Relaxed surfaces of TlBi15O8F32 (P1)

Miller indices refer to the conventional cell with roughly a = 11.9 Å, b = 8.0 Å, c = 8.0 Å, alpha = 94.2°, beta = 90.3°, gamma = 90.7°. A slab's termination, or an adsorbate's site, needn't be the most stable one. Unless it was free, the lattice is the bulk crystal's, which may come from another functional.

A (100) slab (15 Bi, 32 F, 8 O and 1 Tl atoms), relaxed in r2SCAN+rVV10 with the first 22 atoms held:
56
Lattice="8.1268 0 0 0.5711 8.0193 0 0 0 25.843" pbc="T T F"
F 4.372 1.113 10.85
F 1.407 1.497 10.87
F 1.264 4.352 10.897
Bi 3.442 7.141 11.136
Bi 7.286 2.796 11.205
Bi 3.467 3.268 11.247
Tl 7.725 7.112 11.351
F 5.428 3.248 12.586
F 7.103 1.04 12.662
F 3.522 5.214 12.658
F 1.637 7.152 12.771
O 7.429 5.687 12.904
F 5.215 7.4 13.091
F 3.047 1.544 13.17
F 0.968 3.258 13.162
Bi 1.077 5.449 14.168
Bi 5.378 5.588 14.351
Bi 1.182 1.5 14.543
Bi 4.96 1.293 14.56
F 4.014 3.487 14.902
F 3.314 6.539 14.936
F 8.348 7.391 14.975
F 5.195 3.303 7.316
F 3.361 5.352 7.332
F 6.969 1.115 7.392
F 0.85 6.886 7.481
Bi 5.108 1.506 8.646
Bi 5.155 5.157 8.573
Bi 0.67 0.768 8.656
Bi 1.458 5.122 8.758
F 3.819 7.694 8.942
F 3.005 2.661 9.023
F 8.1 2.994 9.003
F 7.463 5.479 9.488
O 5.446 3.3 9.909
O 6.984 0.848 10.003
O 3.504 5.179 9.973
O 1.437 6.969 10.022
F 5.603 6.515 10.65
F 7.154 2.454 15.005
F 7.385 5.096 15.714
O 3.091 1.155 15.817
O 5.735 7.33 15.773
O 1.356 3.252 15.887
F 5.399 1.925 16.795
F 4.764 5.126 16.789
F 1.487 6.065 16.869
F 0.337 1.017 17.014
Bi 3.218 2.995 17.132
Bi 3.898 7.291 17.139
Bi 7.742 3.197 17.196
Bi 7.575 7.058 17.178
F 7.42 5.204 18.317
F 3.094 1.209 18.419
F 1.329 3.279 18.518
F 5.669 7.369 18.454

A (001) slab (30 Bi, 64 F, 16 O and 2 Tl atoms), relaxed in r2SCAN+rVV10 with the first 49 atoms held:
112
Lattice="8.0396 0 0 0.1521 11.7823 0 0 0 28.9717" pbc="T T F"
Bi 0.399 10.602 11.317
F 2.056 2.721 11.381
Bi 4.457 4.669 11.389
O 6.358 5.913 11.38
O 2.199 0.01 11.515
F 2.316 9.081 11.535
F 7.657 0.998 11.604
F 6.252 3.245 11.609
Bi 4.261 10.492 11.617
Bi 0.25 4.635 11.789
F 4.003 6.837 12.151
F 6.346 10.89 12.673
F 2.297 5.02 12.824
F 8.054 8.649 13.07
Bi 2.139 1.35 13.276
Bi 5.87 1.337 13.301
F 4.026 2.696 13.314
Bi 6.124 7.18 13.251
Bi 1.81 7.39 13.363
F 0.834 11.176 13.51
O 3.961 0.052 13.585
F 0.086 3.128 13.558
F 5.44 4.997 13.635
O 8.064 5.977 13.559
F 4.142 9.155 13.576
F 5.894 2.731 15.341
F 4.844 6.762 15.337
O 6.423 11.765 15.336
F 2.171 6.049 15.384
O 1.567 8.84 15.399
F 6.224 9.081 15.404
F 1.591 0.483 15.455
F 2.106 3.328 15.502
Bi 4.46 10.539 15.46
Bi 0.161 4.501 15.618
Tl 8.163 10.393 15.591
Bi 4.126 4.556 15.79
F 7.841 6.77 16.197
F 4.004 0.934 16.252
F 6.203 4.852 16.86
F 8.008 2.604 16.977
Bi 6.091 1.234 17.227
Bi 1.678 7.578 17.188
F 3.87 8.584 17.234
F 2.758 10.849 17.449
O 8.159 11.756 17.446
Bi 1.842 1.182 17.601
O 3.847 5.879 17.578
Bi 5.609 7.203 17.574
F 2.291 3.825 6.45
F 3.271 6.571 7.105
F 2.094 0.452 7.298
F 6.143 5.834 7.265
F 6.708 9.07 7.26
O 2.19 9.215 7.264
O 6.975 11.751 7.281
Bi 0.419 4.492 7.416
F 6.445 3.038 7.453
Tl 0.646 10.527 7.49
Bi 5.098 10.484 7.577
Bi 4.263 4.649 7.684
F 0.605 6.752 7.804
F 4.588 0.922 8.13
F 0.655 2.586 8.58
F 2.103 4.799 8.822
Bi 2.324 7.766 8.764
F 4.63 8.554 8.798
Bi 6.668 1.364 8.991
F 7.486 4.853 9.345
F 3.387 10.787 9.321
O 0.509 0.027 9.398
Bi 2.397 1.13 9.419
O 4.553 5.862 9.448
Bi 6.371 7.059 9.445
F 4.406 3.218 9.458
F 0.457 8.969 9.451
F 6.018 10.767 9.531
F 4.818 0.884 11.171
F 1.052 6.707 11.153
F 6.011 8.518 11.213
F 4.005 3.237 17.592
F 1.124 4.984 17.569
F 7.997 9.009 17.658
F 5.623 10.904 17.806
F 4.297 1.063 19.304
F 0.391 6.894 19.332
Bi 3.724 4.764 19.511
O 5.647 5.964 19.542
F 5.511 8.593 19.472
Bi 7.82 10.662 19.487
O 1.561 0.069 19.634
F 1.429 2.718 19.581
F 6.975 1.082 19.684
F 1.619 9.139 19.754
F 5.555 3.313 19.899
F 3.076 6.962 19.865
Bi 7.606 4.519 20.043
Bi 3.635 10.43 19.96
F 5.747 10.943 20.819
F 1.63 5.064 20.903
Bi 5.168 1.393 21.241
Bi 1.254 7.32 21.245
Bi 5.608 7.196 21.325
F 7.559 8.7 21.296
Bi 1.531 1.317 21.387
F 3.467 2.786 21.423
O 3.357 0.154 21.591
O 7.417 6.047 21.591
F 3.47 9.029 21.614
F 7.516 3.122 21.658
F 0.25 11.409 21.719
F 4.332 5.453 21.751

A (11-1) slab (45 Bi, 96 F, 24 O and 3 Tl atoms), relaxed in r2SCAN+rVV10 with the first 67 atoms held:
168
Lattice="11.0181 0 0 5.4592 13.2297 0 0 0 29.7713" pbc="T T F"
F 10.556 3.803 11.802
F 12.01 8.892 11.821
F 7.633 10.406 11.872
F 14.163 10.429 11.93
F 5.152 3.894 12.006
F 11.218 1.407 12.498
F 5.776 1.433 12.605
F 7.84 7.903 12.613
F 14.23 7.929 12.717
Bi 7.777 0.392 12.869
F 9.962 9.564 12.893
Bi 2.446 0.731 13.068
Bi 10.779 7.263 13.098
O 11.845 11.983 13.3
F 2.263 3.023 13.383
F 7.669 3.026 13.449
Bi 5.344 7.265 13.359
F 6.411 12.168 13.523
F 9.329 5.484 13.561
F 5.321 9.562 13.569
F 3.824 5.415 13.685
F 12.085 5.445 13.698
F 9.081 11.951 13.773
F 14.756 12.007 13.82
F 6.459 5.327 14.142
Bi 10.963 2.95 14.242
Bi 5.592 3.154 14.223
Bi 8.053 9.543 14.191
Bi 13.851 9.521 14.385
O 3.985 1.249 14.702
O 12.238 7.904 14.696
O 9.531 1.3 14.83
O 9.522 7.891 14.809
O 1.227 1.203 14.926
F 6.782 1.031 14.976
O 6.801 7.813 15.057
O 4.073 7.734 15.186
Bi 10.511 12.562 15.347
Bi 16.182 12.759 15.383
Bi 13.324 6.034 15.533
Bi 8.186 6.159 15.642
F 12.339 3.685 15.935
F 12.249 10.277 15.942
F 4.024 3.764 16.041
F 9.51 10.323 16.009
F 6.822 3.511 16.102
F 9.632 3.618 16.144
F 6.807 10.404 16.098
F 15.004 10.211 16.238
F 11.043 6.112 16.276
F 8.403 12.697 16.371
F 14.017 12.716 16.431
Bi 2.835 1.82 16.528
Bi 10.889 8.442 16.591
Bi 8.403 1.831 16.693
Tl 5.438 8.453 16.798
F 4.983 1.113 17.07
F 6.437 6.201 17.089
F 13.078 7.716 17.14
F 8.59 7.739 17.198
F 10.597 1.203 17.273
F 11.105 11.946 17.766
F 2.267 5.213 17.881
F 5.663 11.973 17.873
F 8.657 5.239 17.984
Bi 7.663 10.932 18.137
F 4.389 6.874 18.161
F 5.663 4.077 7.229
F 13.153 10.79 7.241
F 11.445 4.18 7.389
F 8.701 10.782 7.439
F 15.675 12.132 7.585
Bi 2.527 3.217 7.884
Bi 8.011 3.423 7.885
F 7.704 5.634 7.884
Bi 5.354 9.972 7.878
Bi 10.904 10.008 8.166
F 9.412 1.468 8.331
F 2.334 5.631 8.32
F 4.089 8.213 8.331
F 4.067 1.461 8.381
F 6.799 1.567 8.404
F 6.706 8.149 8.411
F 10.8 12.23 8.361
O 1.379 1.67 8.602
F 9.559 8.106 8.663
Bi 5.57 5.618 8.85
F 12.169 8.043 8.75
Bi 13.72 12.207 8.807
Bi 11.244 5.857 8.98
Bi 8.461 12.241 9.131
O 9.509 3.971 9.405
O 6.759 10.61 9.43
O 4.009 3.894 9.522
O 15.06 10.543 9.483
O 6.748 3.9 9.616
O 12.381 10.503 9.769
F 12.266 3.962 9.874
Bi 10.787 1.954 9.967
O 9.624 10.476 9.96
Bi 5.344 2.122 10.069
Bi 7.911 8.651 10.215
Bi 13.771 8.821 10.348
F 6.981 6.398 10.488
F 15.185 12.991 10.585
F 12.408 6.319 10.826
F 9.696 6.388 10.82
F 6.883 12.91 10.806
F 12.465 13.028 10.829
F 4.278 6.24 10.861
F 9.644 12.971 10.947
F 5.57 8.793 11.018
F 8.307 2.174 11.081
F 3.129 2.184 11.191
Bi 8.464 4.433 11.286
Bi 5.494 11.109 11.345
Bi 3 4.52 11.456
Tl 11.044 11.147 11.529
Bi 5.192 4.616 18.297
Bi 13.314 11.254 18.296
F 7.688 0.335 18.626
Bi 10.765 4.553 18.56
O 6.307 9.26 18.56
F 2.153 0.318 18.677
F 10.813 6.838 18.848
F 9.28 2.743 18.938
F 3.773 2.797 18.934
F 6.549 2.821 18.896
F 11.847 9.473 18.861
F 14.527 9.269 19.011
F 9.197 9.301 19.204
F 11.953 2.634 19.348
Bi 5.444 0.296 19.532
Bi 11.111 0.498 19.518
Bi 13.448 6.931 19.496
Bi 8.244 6.97 19.609
O 6.624 5.245 19.924
O 14.896 11.781 19.917
O 3.924 5.179 20.079
O 9.451 11.826 20.095
F 6.725 11.549 20.24
O 12.159 11.766 20.205
O 9.453 5.034 20.373
O 12.26 5.028 20.379
Bi 4.884 9.899 20.64
Bi 7.761 3.436 20.733
Bi 10.628 10.071 20.798
Bi 2.781 3.481 20.883
F 4.028 7.61 21.06
F 6.675 7.588 21.136
F 6.847 1.031 21.166
F 9.5 1.01 21.244
F 1.364 0.798 21.298
F 4.05 0.948 21.363
F 9.472 7.586 21.367
F 12.177 7.626 21.355
F 5.395 3.484 21.454
F 13.848 10.047 21.605
Bi 13.797 12.362 21.691
Bi 5.359 5.746 21.753
Tl 10.88 5.887 21.844
F 8.501 10.097 21.823
Bi 8.411 12.31 21.894
F 4.885 11.533 22.303
F 7.464 4.887 22.413
F 10.486 11.71 22.53
F 3.215 4.806 22.575
F 10.784 5.659 23.83

A (01-1) slab (30 Bi, 64 F, 16 O and 2 Tl atoms), relaxed in r2SCAN+rVV10 with the first 48 atoms held:
112
Lattice="11.0181 0 0 -0.1138 11.7827 0 0 0 28.0447" pbc="T T F"
F 5.598 10.852 11.799
F 3.258 0.936 11.896
F 7.747 0.89 11.855
O 0.941 2.938 12.427
F 6.525 3.204 12.544
F 0.992 11.295 12.486
O 9.558 5.798 12.565
F 6.894 8.528 12.579
F 9.597 8.646 12.638
O 4.086 5.9 12.657
O 6.8 5.857 12.787
F 1.377 8.448 12.806
F 4.187 8.562 12.796
F 9.194 3.122 12.865
F 3.852 3.193 12.881
F 1.337 5.725 12.908
F 10.076 0.593 13.145
F 7.84 10.765 13.637
F 5.435 0.894 13.75
F 3.212 10.834 13.718
Bi 5.277 4.565 13.944
Bi 8.408 7.126 13.943
Bi 10.625 4.372 13.999
Bi 2.958 7.209 14.086
Bi 8.167 1.154 14.316
Bi 10.779 10.409 14.357
Bi 2.947 1.221 14.498
Bi 5.344 10.528 14.59
F 10.556 6.735 14.745
F 3.113 4.995 14.9
F 8.517 4.95 14.855
F 5.152 6.907 14.886
O 1.22 11.697 15.5
F 1.344 2.594 15.553
F 9.624 2.665 15.592
F 6.921 2.778 15.636
F 9.329 9.025 15.566
O 9.522 11.736 15.607
F 3.824 9.019 15.708
F 1.067 9.051 15.706
F 4.1 2.667 15.848
O 6.801 11.777 15.863
O 4.073 11.764 16.014
F 6.459 9.144 16.156
F 0.2 4.903 16.438
F 5.776 4.974 16.522
F 2.263 6.744 16.507
F 7.669 6.776 16.565
F 4.89 0.668 7.359
F 2.352 10.951 7.629
F 8.79 11.014 7.738
F 0 0.921 7.88
Bi 2.805 1.14 8.461
Bi 5.331 10.541 8.474
Bi 8.542 1.248 8.726
Bi 10.904 10.642 8.717
F 4.025 9.176 9.649
O 6.817 11.744 9.581
F 6.928 2.605 9.737
F 1.415 2.8 9.702
O 4.088 11.77 9.71
F 6.636 9.123 9.804
O 1.517 0.062 9.946
F 3.98 2.668 9.918
F 9.532 9.198 9.927
O 9.773 0.071 10.122
F 9.578 2.717 10.065
F 1.095 9.206 10.232
F 5.751 5.029 10.518
F 0.333 5.104 10.534
F 7.846 6.693 10.506
F 2.263 6.815 10.751
Bi 5.569 1.375 11.109
Tl 0.102 1.417 11.229
Bi 2.276 4.154 11.228
Bi 7.861 10.341 11.196
Bi 2.774 10.572 11.235
Bi 7.99 4.665 11.307
Bi 0.225 7.274 11.289
Bi 5.501 7.056 11.378
Bi 10.971 1.181 16.983
Bi 2.283 10.448 17.081
Tl 5.54 1.354 17.153
Bi 7.792 4.176 17.202
Bi 2.38 4.437 17.185
Bi 5.614 7.264 17.219
Bi 8.063 10.601 17.203
Bi 0.022 7.153 17.289
F 0.061 10.796 17.682
F 2.187 0.693 17.89
F 8.878 0.713 18.011
O 6.334 2.933 18.299
F 6.24 11.325 18.345
F 0.964 3.147 18.436
O 3.982 5.634 18.446
O 9.524 5.836 18.527
F 1.4 8.462 18.495
F 3.68 2.938 18.636
F 9.407 3.186 18.634
O 1.22 5.79 18.671
F 6.938 8.273 18.683
F 4.033 8.38 18.651
F 9.634 8.468 18.737
F 6.769 5.602 18.862
Bi 4.977 4.25 19.764
Bi 10.708 4.53 19.807
Bi 2.863 6.903 19.829
Bi 8.518 7.03 19.974
F 2.86 4.736 20.665
F 4.917 6.412 20.733
F 8.607 4.937 20.825
F 10.584 6.719 20.799
